Relaxed structures: I4/mcm Hf2Si(211) on R-3m TlBiTe2(10-14)

2 cells of Hf2Si(211) on 2 of TlBiTe2(10-14), with [11-3] along [1-210]; the film is strained by +0.6% and −2.4% in the plane and +0.7% along its normal. The learned potential PET-MAD placed the film on the substrate, for up to three pairs of terminations. DFT then relaxed up to 6 Å on each side of the interface, with the rest of the substrate held and the rest of the film rigid, and the same atoms of each slab alone.

The interface (14 Bi, 40 Hf, 20 Si, 28 Te and 14 Tl atoms), relaxed in r2SCAN+rVV10:
116
Lattice="-9.063 0 0 -4.5315 -9.3948 0 0 0 48" pbc="T T F"
Tl -9.066 -3.662 7.246
Tl -4.535 -3.662 7.246
Te -6.803 -1.117 7.263
Te -2.271 -1.117 7.263
Te -11.333 -6.152 7.468
Te -6.802 -6.152 7.468
Bi -9.069 -8.453 7.574
Bi -4.537 -8.453 7.574
Te -9.066 -8.319 10.524
Te -4.535 -8.319 10.524
Bi -11.333 -6.056 10.514
Bi -6.801 -6.056 10.514
Tl -6.798 -1.443 10.553
Tl -2.267 -1.443 10.553
Te -9.066 -3.917 10.663
Te -4.534 -3.917 10.663
Te -11.329 -6.243 13.76
Te -6.797 -6.243 13.76
Tl -9.063 -8.743 13.861
Tl -4.532 -8.743 13.861
Bi -9.063 -4.045 13.861
Bi -4.532 -4.045 13.861
Te -6.797 -1.848 13.963
Te -2.266 -1.848 13.963
Te -9.063 -4.058 17.02
Te -4.532 -4.058 17.02
Tl -11.329 -6.557 17.121
Tl -6.797 -6.557 17.121
Bi -6.797 -1.86 17.121
Bi -2.266 -1.86 17.121
Te -9.063 -9.057 17.222
Te -4.532 -9.057 17.222
Te -6.797 -1.872 20.279
Te -2.266 -1.872 20.279
Bi -9.063 -9.069 20.38
Bi -4.532 -9.069 20.38
Tl -9.063 -4.372 20.38
Tl -4.532 -4.372 20.38
Te -11.329 -6.871 20.481
Te -6.797 -6.871 20.481
Te -4.525 -9.104 23.467
Te -9.059 -9.02 23.519
Bi -6.715 -6.884 23.462
Tl -6.743 -2.184 23.594
Bi -11.298 -6.821 23.698
Te -9.06 -4.658 23.716
Te -4.521 -4.658 23.736
Tl -2.3 -2.137 23.724
Tl -5.217 -7.325 26.289
Bi -10.308 -5.393 26.383
Tl -5.084 -1.416 26.559
Te -8.236 -7.286 27.386
Te -11.979 -8.795 27.547
Te -1.928 -1.096 27.718
Bi -4.34 -4.579 27.826
Te -7.775 -3.498 27.922
Si -11.227 -5.25 29.371
Si -4.524 -0.608 29.38
Hf -6.742 -5.941 29.553
Hf -8.874 -1.264 29.578
Hf -3.853 -7.431 29.8
Hf -9.735 -7.409 29.855
Hf -5.934 -2.734 29.962
Hf -2.847 -2.689 29.972
Hf -6.705 -8.79 30.315
Hf -9.014 -4.119 30.468
Si -6.637 -0.181 30.64
Si -4.417 -4.876 30.688
Si -13.47 -9.186 31.846
Si -6.665 -4.506 31.873
Hf -11.22 -5.324 32.133
Hf -4.359 -0.618 32.095
Hf -8.239 -6.721 32.339
Hf -1.402 -2.013 32.386
Hf -5.106 -6.666 32.561
Hf -7.368 -1.951 32.568
Hf -11.167 -8.063 32.92
Hf -4.379 -3.346 32.934
Si -6.63 -8.848 33.12
Si -8.903 -4.162 33.169
Si -8.862 -8.498 34.416
Si -2.065 -3.8 34.416
Hf -13.393 -9.296 34.643
Hf -6.595 -4.599 34.643
Hf -3.611 -6.004 34.97
Hf -5.877 -1.307 34.97
Hf -9.543 -5.936 35.143
Hf -2.746 -1.239 35.143
Hf -6.564 -7.334 35.47
Hf -8.83 -2.637 35.47
Si -11.093 -8.141 35.698
Si -4.296 -3.444 35.698
Si -4.259 -7.786 36.965
Si -6.525 -3.089 36.965
Hf -8.788 -8.572 37.233
Hf -1.99 -3.874 37.233
Hf -8.064 -5.308 37.559
Hf -1.267 -0.61 37.559
Hf -4.941 -5.225 37.709
Hf -7.206 -0.528 37.709
Hf -11.007 -6.615 38.021
Hf -4.21 -1.918 38.021
Si -6.468 -7.439 38.23
Si -8.733 -2.741 38.23
Si -8.756 -7.071 39.625
Si -1.958 -2.374 39.625
Hf -4.152 -7.827 39.744
Hf -6.418 -3.129 39.744
Hf -10.271 -9.269 40.101
Hf -3.474 -4.572 40.101
Hf -7.074 -9.184 40.217
Hf -9.339 -4.487 40.217
Hf -6.4 -5.958 40.472
Hf -8.666 -1.261 40.472
Si -10.951 -6.655 40.836
Si -4.153 -1.958 40.836

The strained slab of I4/mcm Hf2Si(211) alone (40 Hf and 20 Si atoms), relaxed in r2SCAN+rVV10:
60
Lattice="-9.063 0 0 -4.5315 -9.3948 0 0 0 25.6" pbc="T T F"
Si -11.219 -5.283 7.028
Si -4.421 -0.586 7.028
Hf -6.792 -6.001 7.404
Hf -9.057 -1.304 7.404
Hf -3.813 -7.464 7.614
Hf -6.078 -2.767 7.614
Hf -9.691 -7.371 7.76
Hf -2.893 -2.674 7.761
Hf -6.721 -8.803 8.137
Hf -8.987 -4.106 8.138
Si -4.393 -4.867 8.238
Si -6.659 -0.169 8.238
Si -13.48 -9.195 9.627
Si -6.682 -4.498 9.627
Hf -11.204 -5.32 9.846
Hf -4.407 -0.623 9.846
Hf -8.211 -6.717 10.161
Hf -1.414 -2.019 10.161
Hf -5.109 -6.64 10.288
Hf -7.375 -1.942 10.287
Hf -11.171 -8.057 10.627
Hf -4.373 -3.359 10.627
Si -6.63 -8.852 10.898
Si -8.896 -4.155 10.898
Si -8.864 -8.498 12.158
Si -2.067 -3.8 12.158
Hf -13.395 -9.297 12.385
Hf -6.597 -4.599 12.385
Hf -3.613 -6.004 12.713
Hf -5.879 -1.307 12.713
Hf -9.545 -5.936 12.885
Hf -2.748 -1.239 12.885
Hf -6.566 -7.334 13.212
Hf -8.832 -2.637 13.212
Si -11.095 -8.141 13.44
Si -4.298 -3.444 13.44
Si -4.261 -7.786 14.708
Si -6.527 -3.089 14.708
Hf -8.79 -8.572 14.976
Hf -1.992 -3.874 14.976
Hf -8.066 -5.308 15.301
Hf -1.269 -0.61 15.301
Hf -4.942 -5.225 15.451
Hf -7.208 -0.528 15.451
Hf -11.009 -6.615 15.763
Hf -4.212 -1.918 15.763
Si -6.47 -7.439 15.973
Si -8.735 -2.741 15.973
Si -8.758 -7.072 17.368
Si -1.96 -2.374 17.368
Hf -4.154 -7.827 17.486
Hf -6.42 -3.129 17.486
Hf -10.273 -9.27 17.843
Hf -3.476 -4.572 17.843
Hf -7.076 -9.184 17.96
Hf -9.341 -4.487 17.96
Hf -6.402 -5.958 18.214
Hf -8.668 -1.261 18.214
Si -10.953 -6.655 18.578
Si -4.155 -1.958 18.578
